Relaxed structures from a DFT study of WF6 adsorbed on hydroxylated bixbyite Y2O3(111), with 3.1 bridging OH per nm²

They can include metastable forms and reference structures, such as a clean host or a free molecule. Learned potentials proposed many of the starting structures, and made any amorphous part.

A slab (H12O78Y48), relaxed in r2SCAN+rVV10 with the first 49 atoms held:
138
Lattice="14.9658 0 0 -7.4829 12.9608 0 0 0 28" pbc="T T F"
H -1.825 3.313 5.002
H 5.525 9.718 5.001
H -3.696 12.884 5
H 0.259 6.599 5.153
H -1.896 9.438 5.152
H 1.629 9.884 5.155
O -1.912 3.443 5.949
O 5.454 9.578 5.948
O -3.539 12.895 5.947
O 0.044 6.606 6.089
O -1.782 9.615 6.089
O 1.737 9.692 6.09
O 3.625 6.319 6.573
O -3.821 6.657 6.573
O 0.195 12.936 6.573
O 10.947 0.073 6.771
O 9.253 3.142 6.771
O 2.075 3.438 6.77
O 5.58 3.372 6.772
O 7.615 6.438 6.772
O 9.425 9.44 6.77
Y -1.958 5.545 7.085
Y 3.656 8.487 7.086
Y -1.699 11.879 7.085
Y 3.739 2.058 7.239
Y 7.326 2.067 7.162
Y 11.31 2.204 7.24
Y 9.509 5.306 7.162
Y 5.612 5.577 7.162
Y 7.397 8.688 7.24
Y 1.765 5.472 7.426
Y -0.001 8.637 7.362
Y -3.624 8.691 7.426
Y 1.857 11.748 7.427
Y 0.221 2.395 7.503
Y -5.519 11.567 7.505
Y 5.295 11.95 7.504
O 1.839 0.818 7.775
O 13.335 1.179 7.775
O 7.274 10.954 7.776
O 5.481 0.798 8.087
O 11.531 4.343 8.086
O -0.264 4.528 8.118
O 5.435 7.81 8.087
O 3.69 10.464 8.118
O -3.429 10.92 8.118
O -1.657 7.545 8.301
O 1.773 7.75 8.301
O -0.12 10.617 8.302
O 7.572 2.313 9.306
O 5.68 5.235 9.316
O 9.177 5.4 9.306
O 11.023 1.93 9.48
O 3.651 2.44 9.482
O 7.772 8.582 9.485
O 2.045 5.155 9.649
O -4.042 8.606 9.636
O 1.985 12.152 9.644
O 0.236 2.15 9.742
O -5.732 11.686 9.733
O 5.501 12.079 9.73
Y 2.104 0.951 10.108
Y 13.091 1.348 10.126
Y 7.249 10.673 10.133
Y 5.628 1.343 10.178
Y 11.008 4.186 10.201
Y 5.827 7.42 10.194
Y -0.018 4.332 10.319
Y 7.489 4.327 10.34
Y -3.743 10.776 10.298
Y 3.734 10.806 10.325
Y 9.133 1.22 10.49
Y 3.954 4.426 10.523
Y 1.87 7.294 10.536
Y 9.341 7.298 10.486
Y -2.107 7.688 10.532
Y 0.223 10.937 10.536
O -0.229 6.512 10.897
O 1.966 9.524 10.913
O -1.758 9.913 10.913
O 4.046 0.001 10.979
O 12.942 3.47 11.019
O 5.48 9.456 11.013
O 7.182 0.063 11.191
O 11.315 6.198 11.19
O 3.932 6.668 11.218
O 5.805 3.232 11.4
O 9.268 3.398 11.391
O 7.385 6.33 11.389
O 13.138 0.843 12.33
O 1.766 1.112 12.365
O 7.62 10.993 12.358
O 0.303 4.202 12.503
O -4.055 10.671 12.518
O 3.76 11.134 12.531
O 9.509 0.837 12.594
O 9.469 7.853 12.585
O 3.475 4.173 12.66
O -1.847 7.826 12.846
O 1.64 7.475 12.853
O 0.176 10.653 12.867
Y -0.22 6.268 13.149
Y -3.914 12.805 13.128
Y 2.178 9.669 13.153
Y 5.628 9.883 13.221
Y -1.976 10.015 13.151
Y -1.727 3.127 13.3
Y -0.018 0.119 13.364
Y 3.626 6.436 13.436
Y -3.732 6.58 13.425
Y 0.081 12.914 13.422
Y 9.353 3.06 13.545
Y 5.488 3.415 13.519
Y 7.662 6.599 13.536
Y 11.315 0.156 13.571
Y 1.757 3.093 13.627
Y 9.139 9.747 13.565
O -2.058 5.221 13.88
O 9.389 5.276 13.924
O 5.725 5.516 13.922
O 4.012 8.565 13.869
O -1.986 12.194 13.881
O 7.32 2.207 13.952
O 11.325 2.317 14.095
O 7.276 8.683 14.108
O -0.055 2.064 14.35
O 3.836 1.938 14.397
O 5.724 11.905 14.557
O -5.684 11.98 14.56
O 1.849 5.256 14.7
O -3.888 8.759 14.679
O 2.005 11.971 14.694
H 4.148 1.578 15.235
H 5.833 11.768 15.502
H -5.583 12.168 15.496
H 1.713 5.381 15.643
H -3.747 8.765 15.629
H 1.95 11.839 15.644
